Relaxed structures: Au(111) on CaWO4(001) (scheelite structure)

The metal film is strained to fit the substrate, and the learned potential PET-MAD placed it. DFT then relaxed the substrate's upper half and the film's two nearest planes, with the rest of the film rigid.

The interface (56 Au, 16 Ca, 64 O and 16 W atoms), relaxed in r2SCAN+rVV10:
152
Lattice="5.2165 0 0 0 20.8662 0 0 0 30.9657" pbc="T T F"
O 4.069 0.885 5.5
O 1.153 4.341 5.501
O 4.069 6.101 5.5
O 1.153 9.557 5.501
O 4.069 11.318 5.5
O 1.153 14.774 5.501
O 4.069 16.535 5.5
O 1.153 19.99 5.501
W 0.002 0.004 6.503
Ca 2.61 2.612 6.505
W 0.002 5.221 6.503
Ca 2.61 7.829 6.505
W 0.002 10.437 6.503
Ca 2.61 13.045 6.505
W 0.002 15.654 6.503
Ca 2.61 18.262 6.505
O 0.915 1.295 7.402
O 4.304 3.931 7.402
O 0.915 6.512 7.402
O 4.304 9.147 7.402
O 0.915 11.728 7.402
O 4.304 14.364 7.402
O 0.915 16.945 7.402
O 4.304 19.58 7.402
O 3.473 1.25 8.287
O 1.745 3.975 8.285
O 3.473 6.466 8.287
O 1.745 9.191 8.285
O 3.473 11.683 8.287
O 1.745 14.408 8.285
O 3.473 16.899 8.287
O 1.745 19.624 8.285
W 2.61 0.003 9.245
Ca 0.001 2.611 9.237
W 2.61 5.219 9.245
Ca 0.001 7.827 9.237
W 2.61 10.436 9.245
Ca 0.001 13.044 9.237
W 2.61 15.652 9.245
Ca 0.001 18.26 9.237
O 1.349 0.814 10.221
O 3.867 4.403 10.221
O 1.349 6.03 10.221
O 3.867 9.62 10.221
O 1.349 11.247 10.221
O 3.867 14.836 10.221
O 1.349 16.463 10.221
O 3.867 20.053 10.221
O 3.842 1.787 11.125
O 1.379 3.428 11.113
O 3.841 7.003 11.105
O 1.379 8.647 11.103
O 3.841 12.222 11.108
O 1.378 13.864 11.122
O 3.841 17.439 11.127
O 1.379 19.078 11.129
Ca 0.002 0.004 12.091
W 2.608 2.611 12.117
Ca 0 5.22 12.072
W 2.611 7.827 12.101
Ca 0.007 10.434 12.068
W 2.616 13.045 12.112
Ca 0.008 15.65 12.088
W 2.613 18.261 12.126
O 1.729 1.369 13.073
O 3.504 3.843 13.072
O 1.724 6.589 13.054
O 3.505 9.063 13.052
O 1.725 11.81 13.069
O 3.502 14.284 13.066
O 1.727 17.022 13.083
O 3.505 19.497 13.081
O 4.303 1.314 13.948
O 0.929 3.92 13.89
O 4.298 6.529 13.904
O 0.935 9.125 13.889
O 4.305 11.732 13.889
O 0.934 14.333 13.939
O 4.306 16.951 13.927
O 0.934 19.561 13.925
W 5.215 2.644 14.787
W 0.008 7.832 14.768
W 0.027 13.004 14.783
W 0.018 18.252 14.79
Ca 2.613 0.013 14.917
Ca 2.607 5.238 14.881
Ca 2.625 10.419 14.873
Ca 2.629 15.631 14.912
O 1.169 1.822 15.82
O 4.079 3.53 15.81
O 1.161 6.98 15.794
O 4.08 8.701 15.792
O 1.166 12.12 15.804
O 4.078 13.833 15.815
O 1.173 17.398 15.819
O 4.083 19.105 15.822
Au 3.987 1.017 18.419
Au 1.398 2.528 18.442
Au 3.988 4.061 18.424
Au 1.402 5.495 18.416
Au 3.975 6.979 18.445
Au 1.393 8.535 18.446
Au 3.981 10.027 18.416
Au 1.375 11.464 18.42
Au 3.947 12.984 18.442
Au 1.385 14.51 18.422
Au 3.978 15.962 18.41
Au 1.383 17.428 18.434
Au 3.967 18.96 18.438
Au 1.402 20.432 18.408
Au 0.498 1.048 20.709
Au 3.129 2.535 20.699
Au 0.506 4.019 20.696
Au 3.11 5.515 20.718
Au 0.514 7.016 20.699
Au 3.129 8.5 20.709
Au 0.496 9.998 20.708
Au 3.105 11.493 20.704
Au 0.504 12.986 20.686
Au 3.106 14.471 20.719
Au 0.487 15.961 20.714
Au 3.113 17.454 20.701
Au 0.504 18.934 20.689
Au 3.103 20.426 20.722
Au 2.234 1.052 22.962
Au 4.842 2.542 22.962
Au 2.234 4.032 22.962
Au 4.842 5.523 22.962
Au 2.234 7.013 22.962
Au 4.842 8.504 22.962
Au 2.234 9.994 22.962
Au 4.842 11.485 22.962
Au 2.234 12.975 22.962
Au 4.842 14.466 22.962
Au 2.234 15.956 22.962
Au 4.842 17.446 22.962
Au 2.234 18.937 22.962
Au 4.842 20.427 22.962
Au 3.973 1.052 25.329
Au 1.365 2.542 25.329
Au 3.973 4.032 25.329
Au 1.365 5.523 25.329
Au 3.973 7.013 25.329
Au 1.365 8.504 25.329
Au 3.973 9.994 25.329
Au 1.365 11.485 25.329
Au 3.973 12.975 25.329
Au 1.365 14.466 25.329
Au 3.973 15.956 25.329
Au 1.365 17.446 25.329
Au 3.973 18.937 25.329
Au 1.365 20.427 25.329

The substrate's slab alone (16 Ca, 64 O and 16 W atoms), relaxed in r2SCAN+rVV10:
96
Lattice="5.2165 0 0 0 20.8662 0 0 0 30.9657" pbc="T T F"
O 4.069 0.885 5.5
O 1.153 4.341 5.501
O 4.069 6.101 5.5
O 1.153 9.557 5.501
O 4.069 11.318 5.5
O 1.153 14.774 5.501
O 4.069 16.535 5.5
O 1.153 19.99 5.501
W 0.002 0.004 6.503
Ca 2.61 2.612 6.505
W 0.002 5.221 6.503
Ca 2.61 7.829 6.505
W 0.002 10.437 6.503
Ca 2.61 13.045 6.505
W 0.002 15.654 6.503
Ca 2.61 18.262 6.505
O 0.915 1.295 7.402
O 4.304 3.931 7.402
O 0.915 6.512 7.402
O 4.304 9.147 7.402
O 0.915 11.728 7.402
O 4.304 14.364 7.402
O 0.915 16.945 7.402
O 4.304 19.58 7.402
O 3.473 1.25 8.287
O 1.745 3.975 8.285
O 3.473 6.466 8.287
O 1.745 9.191 8.285
O 3.473 11.683 8.287
O 1.745 14.408 8.285
O 3.473 16.899 8.287
O 1.745 19.624 8.285
W 2.61 0.003 9.245
Ca 0.001 2.611 9.237
W 2.61 5.219 9.245
Ca 0.001 7.827 9.237
W 2.61 10.436 9.245
Ca 0.001 13.044 9.237
W 2.61 15.652 9.245
Ca 0.001 18.26 9.237
O 1.349 0.814 10.221
O 3.867 4.403 10.221
O 1.349 6.03 10.221
O 3.867 9.62 10.221
O 1.349 11.247 10.221
O 3.867 14.836 10.221
O 1.349 16.463 10.221
O 3.867 20.053 10.221
O 3.843 1.789 11.101
O 1.375 3.428 11.101
O 3.843 7.005 11.101
O 1.375 8.645 11.101
O 3.843 12.222 11.101
O 1.375 13.861 11.101
O 3.843 17.438 11.101
O 1.375 19.078 11.101
Ca 0.001 0.001 12.074
W 2.609 2.609 12.096
Ca 0.001 5.217 12.074
W 2.609 7.825 12.096
Ca 0.001 10.434 12.074
W 2.609 13.042 12.096
Ca 0.001 15.65 12.074
W 2.609 18.258 12.096
O 1.727 1.36 13.041
O 3.492 3.858 13.04
O 1.727 6.576 13.041
O 3.492 9.075 13.04
O 1.727 11.793 13.041
O 3.492 14.292 13.04
O 1.727 17.009 13.041
O 3.492 19.508 13.04
O 4.29 1.326 13.908
O 0.93 3.892 13.908
O 4.29 6.543 13.908
O 0.93 9.108 13.908
O 4.29 11.759 13.908
O 0.93 14.325 13.908
O 4.29 16.976 13.908
O 0.93 19.542 13.908
Ca 2.611 0 14.812
W 0.003 2.608 14.805
Ca 2.611 5.217 14.812
W 0.003 7.825 14.805
Ca 2.611 10.433 14.812
W 0.003 13.042 14.805
Ca 2.611 15.65 14.812
W 0.003 18.258 14.805
O 1.143 1.72 15.81
O 4.08 3.496 15.812
O 1.143 6.937 15.81
O 4.08 8.713 15.812
O 1.143 12.154 15.81
O 4.08 13.93 15.812
O 1.143 17.37 15.811
O 4.08 19.146 15.812

The strained film alone (56 Au atoms), relaxed in r2SCAN+rVV10:
56
Lattice="5.2165 0 0 0 20.8662 0 0 0 30.9657" pbc="T T F"
Au 4.357 1.086 18.288
Au 1.749 2.576 18.288
Au 4.357 4.067 18.288
Au 1.749 5.557 18.288
Au 4.357 7.048 18.288
Au 1.749 8.538 18.288
Au 4.357 10.029 18.288
Au 1.749 11.519 18.288
Au 4.357 13.009 18.288
Au 1.749 14.5 18.288
Au 4.357 15.99 18.288
Au 1.749 17.481 18.288
Au 4.357 18.971 18.288
Au 1.749 20.462 18.288
Au 0.867 1.087 20.565
Au 3.475 2.578 20.565
Au 0.867 4.068 20.565
Au 3.475 5.559 20.565
Au 0.867 7.049 20.565
Au 3.475 8.54 20.564
Au 0.867 10.03 20.565
Au 3.475 11.52 20.564
Au 0.867 13.011 20.565
Au 3.475 14.501 20.565
Au 0.867 15.992 20.565
Au 3.475 17.482 20.565
Au 0.867 18.973 20.565
Au 3.475 20.463 20.565
Au 2.594 1.091 22.817
Au 5.202 2.581 22.817
Au 2.594 4.071 22.817
Au 5.202 5.562 22.817
Au 2.594 7.052 22.817
Au 5.202 8.543 22.817
Au 2.594 10.033 22.817
Au 5.202 11.524 22.817
Au 2.594 13.014 22.817
Au 5.202 14.505 22.817
Au 2.594 15.995 22.817
Au 5.202 17.485 22.817
Au 2.594 18.976 22.817
Au 5.202 20.466 22.817
Au 4.333 1.091 25.184
Au 1.724 2.581 25.184
Au 4.333 4.071 25.184
Au 1.724 5.562 25.184
Au 4.333 7.052 25.184
Au 1.724 8.543 25.184
Au 4.333 10.033 25.184
Au 1.724 11.524 25.184
Au 4.333 13.014 25.184
Au 1.724 14.505 25.184
Au 4.333 15.995 25.184
Au 1.724 17.485 25.184
Au 4.333 18.976 25.184
Au 1.724 20.466 25.184
